Relaxed structures from a DFT study of HF adsorbed on bare monoclinic HfO2(-111)

They can include metastable forms and reference structures, such as a clean host or a free molecule. Learned potentials proposed many of the starting structures, and made any amorphous part.

A slab (FHHf36O72), relaxed in r2SCAN+rVV10 with the first 36 atoms held:
110
Lattice="11.8704 0 0 -4.9449 11.0328 0 0 0 26" pbc="T T F"
O 7.925 3.174 5
O 2.319 6.852 5
O -3.286 10.529 5
O 10.59 0.415 5.448
O 4.985 4.093 5.448
O -0.62 7.771 5.448
O 4.385 0.5 5.553
O -1.22 4.177 5.553
O 5.045 7.855 5.553
O 8.164 0.628 5.949
Hf 9.442 2.306 5.904
O 2.559 4.306 5.949
Hf 3.837 5.984 5.904
O -3.046 7.983 5.949
Hf -1.768 9.662 5.904
O 1.771 1.988 6.135
O 8.036 5.665 6.135
O 2.431 9.343 6.135
Hf 3.791 2.556 6.16
Hf -1.815 6.234 6.16
Hf 4.451 9.911 6.16
Hf 6.25 0.095 6.445
Hf 0.579 0.316 6.425
Hf 0.645 3.773 6.445
Hf 6.844 3.994 6.425
Hf 6.91 7.45 6.445
Hf 1.239 7.671 6.425
O 5.826 2.099 6.943
O 0.221 5.776 6.943
O 6.486 9.454 6.943
O -0.571 2.208 7.154
O 5.695 5.886 7.154
O 0.089 9.564 7.154
O 8.513 3.061 7.492
O 2.908 6.738 7.492
O -2.697 10.416 7.492
O 3.726 2.909 8.142
O -1.871 6.565 8.129
O 4.41 10.268 8.123
O 6.635 0.181 8.493
O 1.049 3.856 8.509
O 7.293 7.532 8.492
O 0.247 0.286 8.745
O 6.489 3.947 8.73
O 0.881 7.606 8.745
Hf 5.474 2.031 9.038
Hf -0.111 5.69 9.036
Hf 6.148 9.382 9.026
O 4.211 0.421 9.172
O -1.395 4.109 9.169
O 4.87 7.797 9.183
Hf -0.274 2.261 9.28
Hf 5.972 5.922 9.277
Hf 0.371 9.592 9.264
Hf 8.538 3.549 9.494
Hf 2.931 7.212 9.497
Hf -2.664 10.9 9.502
O 9.663 1.679 9.599
O 4.036 5.356 9.575
O -1.571 9.013 9.568
Hf 8.374 0.088 9.716
Hf -2.845 7.425 9.729
Hf 2.809 3.755 9.815
O 2.432 9.201 10.015
O 1.776 1.863 10.125
O 7.998 5.519 10.06
O 7.234 1.927 10.259
O 1.606 5.577 10.312
O -4.004 9.262 10.267
O 4.51 2.837 10.648
O -1.133 6.521 10.644
O 5.181 10.239 10.637
O -0.22 2.824 11.282
O 5.956 6.42 11.292
O 0.41 10.077 11.264
O 8.85 3.568 11.603
O 3.227 7.263 11.603
O -2.365 10.851 11.574
O 8.042 0.019 11.802
O -3.212 7.367 11.832
O 2.601 3.799 12.021
Hf 7.643 2.004 12.302
Hf 2.083 9.155 12.309
Hf -3.604 9.372 12.307
Hf 1.412 1.814 12.37
Hf 7.601 5.468 12.353
Hf 1.911 5.773 12.379
O 0.801 7.518 12.489
O 0.235 0.162 12.57
O 6.497 3.743 12.589
Hf -1.207 6.908 12.605
Hf 5.13 10.645 12.592
Hf 4.547 2.975 12.743
O 5.754 1.353 12.839
Hf -1.205 3.506 12.868
O 0.05 5.205 12.91
Hf 5.06 7.306 12.873
O 6.368 8.906 12.895
Hf -0.55 10.713 12.878
O 9.497 1.62 13.208
O -1.759 8.932 13.242
O 3.254 1.476 13.31
O -2.397 5.366 13.318
O 3.934 9.131 13.298
O 0.319 2.627 13.773
O 3.479 6.071 13.766
O 6.489 6.279 13.763
O 0.994 9.874 13.769
H 3.776 5.357 14.369
F 4.38 3.834 14.506

A slab (FHHf36O72), relaxed in r2SCAN+rVV10 with the first 36 atoms held:
110
Lattice="11.8704 0 0 -4.9449 11.0328 0 0 0 26" pbc="T T F"
O 7.925 3.174 5
O 2.319 6.852 5
O -3.286 10.529 5
O 10.59 0.415 5.448
O 4.985 4.093 5.448
O -0.62 7.771 5.448
O 4.385 0.5 5.553
O -1.22 4.177 5.553
O 5.045 7.855 5.553
O 8.164 0.628 5.949
Hf 9.442 2.306 5.904
O 2.559 4.306 5.949
Hf 3.837 5.984 5.904
O -3.046 7.983 5.949
Hf -1.768 9.662 5.904
O 1.771 1.988 6.135
O 8.036 5.665 6.135
O 2.431 9.343 6.135
Hf 3.791 2.556 6.16
Hf -1.815 6.234 6.16
Hf 4.451 9.911 6.16
Hf 6.25 0.095 6.445
Hf 0.579 0.316 6.425
Hf 0.645 3.773 6.445
Hf 6.844 3.994 6.425
Hf 6.91 7.45 6.445
Hf 1.239 7.671 6.425
O 5.826 2.099 6.943
O 0.221 5.776 6.943
O 6.486 9.454 6.943
O -0.571 2.208 7.154
O 5.695 5.886 7.154
O 0.089 9.564 7.154
O 8.513 3.061 7.492
O 2.908 6.738 7.492
O -2.697 10.416 7.492
O 3.726 2.864 8.127
O -1.873 6.567 8.129
O 4.408 10.249 8.129
O 6.631 0.181 8.499
O 1.02 3.854 8.492
O 7.304 7.55 8.507
O 0.225 0.259 8.728
O 6.489 3.933 8.732
O 0.881 7.615 8.732
Hf 5.478 2.021 9.035
Hf -0.124 5.699 9.025
Hf 6.152 9.386 9.036
O -1.397 4.102 9.219
O 4.887 7.782 9.196
O 4.225 0.421 9.251
Hf -0.293 2.232 9.267
Hf 5.983 5.915 9.269
Hf 0.377 9.585 9.302
Hf 8.53 3.527 9.504
Hf 2.941 7.207 9.48
Hf -2.66 10.902 9.524
O 9.632 1.667 9.568
O 4.039 5.343 9.551
O -1.579 9.034 9.584
Hf 8.367 0.074 9.736
Hf 2.762 3.757 9.723
Hf -2.838 7.436 9.748
O 1.739 1.834 10.039
O 8.03 5.504 10.035
O 2.462 9.182 10
O 7.194 1.902 10.294
O 1.615 5.602 10.259
O -3.968 9.316 10.31
O 4.513 2.912 10.631
O -1.093 6.562 10.626
O 5.174 10.241 10.644
O -0.297 2.683 11.294
O 5.996 6.369 11.278
O 0.41 9.9 11.314
O 8.757 3.529 11.632
O 3.22 7.235 11.6
O 2.594 0 11.768
O 2.408 3.68 11.779
O -3.207 7.339 11.817
O 3.058 11.006 11.816
Hf 7.52 1.957 12.349
Hf 7.67 5.452 12.339
Hf 1.987 5.665 12.315
Hf 2.128 9.057 12.278
Hf -3.57 9.375 12.35
Hf 1.322 1.821 12.362
O 0.199 0.113 12.626
Hf 4.461 3.305 12.598
Hf -1.137 6.852 12.595
Hf 5.121 10.573 12.613
O 6.461 3.771 12.671
O 0.892 7.412 12.662
O 0.075 5.089 12.781
O 6.395 8.826 12.828
O 5.52 1.453 12.855
Hf -1.268 3.455 12.87
Hf 5.095 7.155 12.867
Hf -0.443 10.616 13.066
O 9.391 1.576 13.222
O 3.872 5.299 13.194
O -1.685 8.822 13.156
O -2.355 5.332 13.319
O 3.976 9.009 13.298
O 3.031 2.227 13.644
O 0.2 2.561 13.796
O 6.596 6.268 13.769
O 1.174 9.867 13.798
H 3.194 1.561 14.351
F 3.499 0.05 14.743

A slab (FHHf36O72), relaxed in r2SCAN+rVV10 with the first 36 atoms held:
110
Lattice="11.8704 0 0 -4.9449 11.0328 0 0 0 26" pbc="T T F"
O 7.925 3.174 5
O 2.319 6.852 5
O -3.286 10.529 5
O 10.59 0.415 5.448
O 4.985 4.093 5.448
O -0.62 7.771 5.448
O 4.385 0.5 5.553
O -1.22 4.177 5.553
O 5.045 7.855 5.553
O 8.164 0.628 5.949
Hf 9.442 2.306 5.904
O 2.559 4.306 5.949
Hf 3.837 5.984 5.904
O -3.046 7.983 5.949
Hf -1.768 9.662 5.904
O 1.771 1.988 6.135
O 8.036 5.665 6.135
O 2.431 9.343 6.135
Hf 3.791 2.556 6.16
Hf -1.815 6.234 6.16
Hf 4.451 9.911 6.16
Hf 6.25 0.095 6.445
Hf 0.579 0.316 6.425
Hf 0.645 3.773 6.445
Hf 6.844 3.994 6.425
Hf 6.91 7.45 6.445
Hf 1.239 7.671 6.425
O 5.826 2.099 6.943
O 0.221 5.776 6.943
O 6.486 9.454 6.943
O -0.571 2.208 7.154
O 5.695 5.886 7.154
O 0.089 9.564 7.154
O 8.513 3.061 7.492
O 2.908 6.738 7.492
O -2.697 10.416 7.492
O 3.736 2.885 8.133
O -1.861 6.579 8.128
O 4.39 10.263 8.136
O 6.647 0.18 8.505
O 1.034 3.852 8.497
O 7.294 7.539 8.497
O 0.234 0.275 8.729
O 6.484 3.933 8.736
O 0.893 7.624 8.74
Hf 5.499 2.011 9.035
Hf -0.116 5.702 9.031
Hf 6.117 9.401 9.066
O 4.215 0.43 9.186
O -1.394 4.115 9.188
O 4.867 7.781 9.186
Hf -0.299 2.244 9.274
Hf 5.982 5.927 9.264
Hf 0.391 9.607 9.276
Hf 8.527 3.543 9.482
Hf 2.934 7.218 9.503
Hf -2.662 10.874 9.474
O 9.644 1.692 9.588
O 4.036 5.344 9.569
O -1.554 9.026 9.579
Hf 2.778 3.766 9.731
Hf -2.842 7.435 9.729
Hf 8.422 0.059 9.809
O 8.021 5.527 10.014
O 1.763 1.828 10.053
O 2.426 9.197 10.075
O 7.226 1.91 10.298
O 1.609 5.585 10.277
O -3.973 9.28 10.263
O -1.092 6.548 10.649
O 4.505 2.869 10.651
O 5.174 10.238 10.661
O -0.238 2.754 11.296
O 5.995 6.403 11.269
O 0.414 10.111 11.282
O 8.816 3.62 11.584
O 3.21 7.218 11.605
O -2.368 10.947 11.603
O 2.411 3.667 11.831
O -3.184 7.363 11.817
O 8.066 0.018 11.936
Hf 1.479 1.716 12.211
Hf 7.586 2.031 12.343
Hf 7.645 5.492 12.327
Hf 1.99 5.669 12.33
Hf -3.622 9.364 12.309
Hf 2.086 9.131 12.351
O 0.241 0.139 12.536
Hf 4.452 3.23 12.619
O 6.464 3.809 12.594
Hf -1.142 6.914 12.61
O 0.868 7.46 12.609
Hf -1.306 3.524 12.791
O 6.36 8.814 12.795
O 5.684 1.492 12.895
O 0.096 5.119 12.891
Hf 5.057 7.157 12.866
Hf 5.13 10.572 12.87
Hf -0.513 10.821 12.881
O 3.856 5.262 13.219
O -1.738 8.958 13.194
O 3.234 1.681 13.316
O 9.429 1.803 13.251
O -2.349 5.372 13.298
O 3.902 8.944 13.332
O 6.581 6.28 13.765
O 0.982 9.933 13.777
O 0.262 2.514 13.855
H -0.05 1.78 14.406
F 5.592 10.827 14.736

A slab (FHHf36O72), relaxed in r2SCAN+rVV10 with the first 36 atoms held:
110
Lattice="11.8704 0 0 -4.9449 11.0328 0 0 0 26" pbc="T T F"
O 7.925 3.174 5
O 2.319 6.852 5
O -3.286 10.529 5
O 10.59 0.415 5.448
O 4.985 4.093 5.448
O -0.62 7.771 5.448
O 4.385 0.5 5.553
O -1.22 4.177 5.553
O 5.045 7.855 5.553
O 8.164 0.628 5.949
Hf 9.442 2.306 5.904
O 2.559 4.306 5.949
Hf 3.837 5.984 5.904
O -3.046 7.983 5.949
Hf -1.768 9.662 5.904
O 1.771 1.988 6.135
O 8.036 5.665 6.135
O 2.431 9.343 6.135
Hf 3.791 2.556 6.16
Hf -1.815 6.234 6.16
Hf 4.451 9.911 6.16
Hf 6.25 0.095 6.445
Hf 0.579 0.316 6.425
Hf 0.645 3.773 6.445
Hf 6.844 3.994 6.425
Hf 6.91 7.45 6.445
Hf 1.239 7.671 6.425
O 5.826 2.099 6.943
O 0.221 5.776 6.943
O 6.486 9.454 6.943
O -0.571 2.208 7.154
O 5.695 5.886 7.154
O 0.089 9.564 7.154
O 8.513 3.061 7.492
O 2.908 6.738 7.492
O -2.697 10.416 7.492
O 3.73 2.897 8.134
O -1.877 6.558 8.123
O 4.394 10.237 8.136
O 6.638 0.174 8.501
O 1.028 3.834 8.498
O 7.291 7.542 8.492
O 0.235 0.266 8.73
O 6.492 3.939 8.73
O 0.888 7.624 8.729
Hf 5.477 2.029 9.032
Hf -0.099 5.699 9.043
Hf 6.138 9.371 9.035
O 4.219 0.431 9.204
O 4.87 7.786 9.224
Hf -0.294 2.231 9.279
O -1.375 4.101 9.258
Hf 5.987 5.922 9.271
Hf 0.379 9.591 9.277
O 9.627 1.665 9.539
Hf 8.533 3.533 9.485
Hf 2.918 7.187 9.528
Hf -2.666 10.881 9.475
O 4.058 5.348 9.579
O -1.575 9.042 9.554
Hf 8.371 0.069 9.748
Hf -2.84 7.438 9.728
Hf 2.763 3.792 9.759
O 8.037 5.511 10.034
O 1.775 1.835 10.065
O 2.427 9.177 10.065
O 7.219 1.915 10.283
O 1.627 5.59 10.252
O -3.988 9.281 10.28
O 4.513 2.889 10.642
O -1.091 6.633 10.591
O 5.201 10.268 10.651
O -0.299 2.528 11.329
O 6.044 6.436 11.266
O 0.395 10.044 11.295
O 8.848 3.549 11.601
O -2.398 10.941 11.606
O 3.18 7.219 11.679
O -3.164 7.359 11.828
O 3.094 11.021 11.839
O 2.405 3.66 11.852
Hf 1.497 1.708 12.24
Hf 7.606 1.979 12.335
Hf 7.665 5.476 12.349
Hf -3.597 9.361 12.337
Hf 2.074 9.094 12.351
O -0.034 5.065 12.472
Hf 1.994 5.635 12.514
Hf 4.49 3.226 12.608
O 6.519 3.778 12.604
Hf -1.141 6.869 12.566
Hf 5.139 10.576 12.624
O 0.84 7.435 12.677
O 0.254 0.141 12.752
Hf -1.278 3.494 12.779
O 6.366 8.842 12.812
O 5.714 1.461 12.862
Hf 5.077 7.138 12.851
Hf -0.508 10.798 12.896
O 4.063 5.227 13.078
O 9.482 1.609 13.241
O -1.742 8.981 13.217
O 3.267 1.666 13.322
O -2.347 5.339 13.331
O 3.945 9.039 13.316
O 6.619 6.302 13.768
O 1.005 9.938 13.783
O 0.399 2.711 13.851
H 0.904 3.405 14.312
F 1.738 5.184 14.414

A slab (FHHf36O72), relaxed in r2SCAN+rVV10 with the first 36 atoms held:
110
Lattice="11.8704 0 0 -4.9449 11.0328 0 0 0 26" pbc="T T F"
O 7.925 3.174 5
O 2.319 6.852 5
O -3.286 10.529 5
O 10.59 0.415 5.448
O 4.985 4.093 5.448
O -0.62 7.771 5.448
O 4.385 0.5 5.553
O -1.22 4.177 5.553
O 5.045 7.855 5.553
O 8.164 0.628 5.949
Hf 9.442 2.306 5.904
O 2.559 4.306 5.949
Hf 3.837 5.984 5.904
O -3.046 7.983 5.949
Hf -1.768 9.662 5.904
O 1.771 1.988 6.135
O 8.036 5.665 6.135
O 2.431 9.343 6.135
Hf 3.791 2.556 6.16
Hf -1.815 6.234 6.16
Hf 4.451 9.911 6.16
Hf 6.25 0.095 6.445
Hf 0.579 0.316 6.425
Hf 0.645 3.773 6.445
Hf 6.844 3.994 6.425
Hf 6.91 7.45 6.445
Hf 1.239 7.671 6.425
O 5.826 2.099 6.943
O 0.221 5.776 6.943
O 6.486 9.454 6.943
O -0.571 2.208 7.154
O 5.695 5.886 7.154
O 0.089 9.564 7.154
O 8.513 3.061 7.492
O 2.908 6.738 7.492
O -2.697 10.416 7.492
O 3.738 2.897 8.13
O -1.872 6.584 8.136
O 4.401 10.269 8.12
O 6.635 0.188 8.494
O 1.035 3.855 8.498
O 7.304 7.529 8.496
O 0.226 0.273 8.733
O 6.495 3.947 8.729
O 0.889 7.623 8.736
Hf 5.482 2.019 9.032
Hf -0.126 5.712 9.027
Hf 6.167 9.374 9.038
O 4.209 0.43 9.194
O -1.394 4.109 9.179
O 4.876 7.784 9.165
Hf -0.291 2.246 9.278
Hf 5.985 5.927 9.271
Hf 0.376 9.606 9.281
Hf 8.534 3.552 9.488
Hf 2.94 7.226 9.496
Hf -2.682 10.852 9.495
O 9.654 1.679 9.608
O 4.045 5.351 9.579
O -1.552 9.024 9.584
Hf 8.371 0.079 9.724
Hf 2.776 3.775 9.73
Hf -2.853 7.459 9.782
O 1.776 1.825 10.05
O 2.425 9.2 10.04
O 8.03 5.524 10.058
O 7.223 1.935 10.277
O 1.62 5.598 10.275
O -3.981 9.28 10.269
O 4.52 2.886 10.641
O -1.093 6.551 10.647
O 5.119 10.185 10.607
O -0.2 2.816 11.288
O 6.014 6.443 11.272
O 0.441 10.135 11.282
O 8.865 3.578 11.603
O 3.247 7.245 11.605
O -2.363 10.939 11.627
O 8.057 0.031 11.833
O 2.434 3.669 11.822
O -3.178 7.394 11.879
Hf 1.517 1.714 12.202
O 0.132 0.225 12.311
Hf 7.612 2.016 12.327
Hf 7.673 5.515 12.348
Hf 2.024 5.673 12.325
Hf 2.09 9.142 12.338
Hf -3.563 9.421 12.508
Hf 4.488 3.24 12.607
O 6.505 3.82 12.583
Hf -1.101 6.905 12.606
O 0.92 7.45 12.609
Hf 5.133 10.592 12.554
Hf -1.257 3.516 12.796
O 6.345 8.883 12.813
O 5.729 1.502 12.886
O 0.134 5.104 12.899
Hf 5.079 7.198 12.857
Hf -0.503 10.806 12.902
O -1.518 8.884 13.072
O 9.505 1.666 13.237
O 3.885 5.276 13.21
O 3.289 1.699 13.289
O -2.323 5.343 13.304
O 3.93 9.043 13.312
O 0.35 2.539 13.848
O 6.593 6.316 13.77
O 1.041 9.963 13.778
F -3.35 10.315 14.26
H 0.213 1.878 14.535
